Relaxed structures from a DFT study of S on Si's site next to Sn on Si's site in Si (Fd-3m)

They can include metastable forms, forms that only their symmetry keeps from distorting, and reference structures, such as a clean host or a free molecule. Many lattices were held, and may come from another functional. Learned potentials proposed many of the starting structures, and made any amorphous part.

A supercell with the defect (1 S, 214 Si and 1 Sn atoms), relaxed in r2SCAN:
216
Lattice="16.3327 0 0 0 0 16.3327 0 -16.3327 0" pbc="T T T"
Si 6.127 -15.652 0.683
Si 11.56 -15.643 0.668
Si 3.415 -12.918 0.69
Si 8.839 -12.928 0.683
Si 14.291 -12.922 0.681
Si 0.681 -10.205 0.684
Si 6.129 -10.204 0.683
Si 11.567 -10.206 0.682
Si 3.405 -7.493 0.684
Si 8.845 -7.487 0.681
Si 14.293 -7.485 0.679
Si 0.69 -4.773 0.668
Si 6.127 -4.766 0.682
Si 11.558 -4.774 0.683
Si 3.411 -2.042 0.681
Si 8.847 -2.04 0.679
Si 0.772 -15.561 0.829
S 14.171 -2.161 0.804
Si 4.771 -14.289 2.047
Si 10.205 -14.294 2.042
Si 2.044 -11.562 2.047
Si 7.486 -11.564 2.042
Si 12.927 -11.567 2.044
Si 4.769 -8.847 2.042
Si 10.209 -8.844 2.042
Si 15.652 -8.846 2.042
Si 2.039 -6.128 2.042
Si 7.488 -6.123 2.042
Si 12.932 -6.121 2.039
Si 4.766 -3.406 2.045
Si 10.211 -3.401 2.04
Si 7.486 -0.681 2.042
Si 15.651 -14.242 2.087
Si 15.745 -3.476 2.12
Si 2.091 -0.681 2.088
Si 12.857 -0.59 2.118
Si 8.845 -15.654 3.402
Si 3.433 -15.648 3.435
Si 14.305 -15.641 3.414
Si 0.685 -12.9 3.435
Si 6.129 -12.926 3.406
Si 11.571 -12.937 3.401
Si 3.406 -10.204 3.406
Si 8.849 -10.207 3.403
Si 14.29 -10.206 3.404
Si 0.679 -7.487 3.402
Si 6.126 -7.484 3.403
Si 11.569 -7.483 3.402
Si 3.396 -4.762 3.401
Si 8.85 -4.764 3.402
Si 14.288 -4.774 3.413
Si 0.693 -2.028 3.415
Si 6.127 -2.043 3.405
Si 11.559 -2.046 3.413
Si 2.044 -14.289 4.772
Si 7.487 -14.29 4.765
Si 12.93 -14.293 4.768
Si 4.764 -11.568 4.766
Si 10.211 -11.57 4.761
Si 15.649 -11.552 4.783
Si 2.042 -8.845 4.765
Si 7.487 -8.846 4.763
Si 12.93 -8.845 4.762
Si 4.763 -6.122 4.761
Si 10.21 -6.123 4.762
Si 15.657 -6.126 4.765
Si 2.041 -3.403 4.769
Si 7.488 -3.403 4.762
Si 12.932 -3.401 4.761
Si 4.781 -0.684 4.783
Si 10.206 -0.676 4.765
Si 15.66 -0.673 4.771
Si 6.131 -15.651 6.134
Si 11.569 -15.654 6.126
Si 0.685 -15.649 6.135
Si 3.404 -12.928 6.132
Si 8.848 -12.929 6.124
Si 14.288 -12.927 6.133
Si 0.682 -10.201 6.134
Si 6.125 -10.207 6.125
Si 11.569 -10.207 6.123
Si 3.404 -7.485 6.124
Si 8.847 -7.486 6.124
Si 14.29 -7.487 6.126
Si 0.679 -4.763 6.127
Si 6.126 -4.764 6.123
Si 11.569 -4.764 6.122
Si 3.406 -2.045 6.134
Si 8.846 -2.042 6.125
Si 14.293 -2.04 6.125
Si 4.764 -14.291 7.49
Si 10.207 -14.291 7.484
Si 15.652 -14.288 7.489
Si 2.042 -11.569 7.49
Si 7.486 -11.569 7.486
Si 12.929 -11.564 7.486
Si 4.764 -8.847 7.486
Si 10.208 -8.846 7.485
Si 15.653 -8.846 7.485
Si 2.042 -6.126 7.484
Si 7.487 -6.125 7.485
Si 12.93 -6.124 7.484
Si 4.769 -3.403 7.486
Si 10.209 -3.403 7.484
Si 15.652 -3.403 7.486
Si 2.045 -0.68 7.49
Si 7.487 -0.68 7.485
Si 12.93 -0.681 7.486
Si 8.838 -15.651 8.84
Si 14.288 -15.652 8.844
Si 6.123 -12.93 8.848
Si 11.566 -12.926 8.843
Si 3.403 -10.21 8.849
Si 8.846 -10.207 8.846
Si 14.289 -10.204 8.842
Si 0.682 -7.495 8.841
Si 6.125 -7.486 8.846
Si 11.568 -7.484 8.846
Si 3.406 -4.767 8.843
Si 8.848 -4.764 8.846
Si 14.29 -4.766 8.845
Si 0.681 -2.045 8.844
Si 6.129 -2.044 8.842
Si 11.567 -2.043 8.845
Si 3.401 -15.654 8.85
Si 0.679 -12.931 8.85
Si 2.038 -14.295 10.213
Si 7.481 -14.291 10.208
Si 12.925 -14.289 10.201
Si 4.761 -11.572 10.21
Si 10.206 -11.569 10.207
Si 15.651 -11.561 10.201
Si 2.042 -8.851 10.208
Si 7.486 -8.847 10.208
Si 12.929 -8.848 10.202
Si 4.764 -6.127 10.207
Si 10.21 -6.122 10.208
Si 15.649 -6.144 10.191
Si 2.044 -3.408 10.201
Si 7.485 -3.403 10.202
Si 12.927 -3.406 10.205
Si 4.771 -0.682 10.201
Si 10.189 -0.684 10.19
Si 15.651 -0.682 10.2
Si 11.536 -15.648 11.539
Si 0.685 -4.796 11.539
Si 0.672 -15.661 11.573
Si 6.122 -15.654 11.571
Si 3.398 -12.935 11.574
Si 8.84 -12.929 11.567
Si 14.282 -12.918 11.557
Si 0.678 -10.211 11.571
Si 6.123 -10.21 11.568
Si 11.566 -10.205 11.565
Si 3.404 -7.493 11.567
Si 8.847 -7.485 11.568
Si 14.288 -7.495 11.565
Si 6.128 -4.767 11.565
Si 11.57 -4.762 11.576
Si 3.415 -2.051 11.557
Si 8.837 -2.045 11.565
Si 14.29 -2.042 11.561
Si 4.758 -14.295 12.934
Si 10.199 -14.289 12.927
Si 15.645 -14.278 12.916
Si 2.038 -11.574 12.934
Si 7.481 -11.569 12.929
Si 12.925 -11.562 12.928
Si 4.763 -8.852 12.93
Si 10.207 -8.846 12.929
Si 15.652 -8.85 12.927
Si 2.044 -6.133 12.927
Si 7.487 -6.126 12.929
Si 12.929 -6.129 12.931
Si 4.771 -3.408 12.928
Si 10.202 -3.403 12.93
Si 15.651 -3.448 12.881
Si 2.055 -0.687 12.917
Si 7.483 -0.681 12.927
Si 12.884 -0.682 12.88
Si 14.143 -15.562 14.2
Si 0.771 -2.19 14.2
Si 3.398 -15.661 14.3
Si 8.838 -15.649 14.288
Si 0.672 -12.935 14.3
Si 6.121 -12.932 14.293
Si 11.537 -12.9 14.287
Si 3.401 -10.211 14.293
Si 8.838 -10.202 14.289
Si 14.288 -10.205 14.29
Si 0.684 -7.494 14.288
Si 6.131 -7.495 14.289
Si 11.569 -7.488 14.292
Si 3.432 -4.796 14.287
Si 8.845 -4.764 14.292
Si 14.303 -4.775 14.279
Si 6.127 -2.045 14.29
Si 11.556 -2.028 14.278
Si 10.206 -6.127 15.647
Si 15.659 -6.13 15.645
Si 12.849 -3.481 15.554
Si 10.202 -0.673 15.645
Sn 15.688 -0.645 15.618
Si 2.055 -14.278 15.659
Si 7.483 -14.289 15.652
Si 12.885 -14.242 15.653
Si 4.771 -11.562 15.653
Si 10.189 -11.552 15.656
Si 15.651 -11.562 15.653
Si 2.044 -8.85 15.652
Si 7.486 -8.846 15.651
Si 12.93 -8.847 15.652
Si 4.781 -6.144 15.656
Si 2.091 -3.448 15.654
Si 7.486 -3.403 15.652
Si 4.771 -0.682 15.653
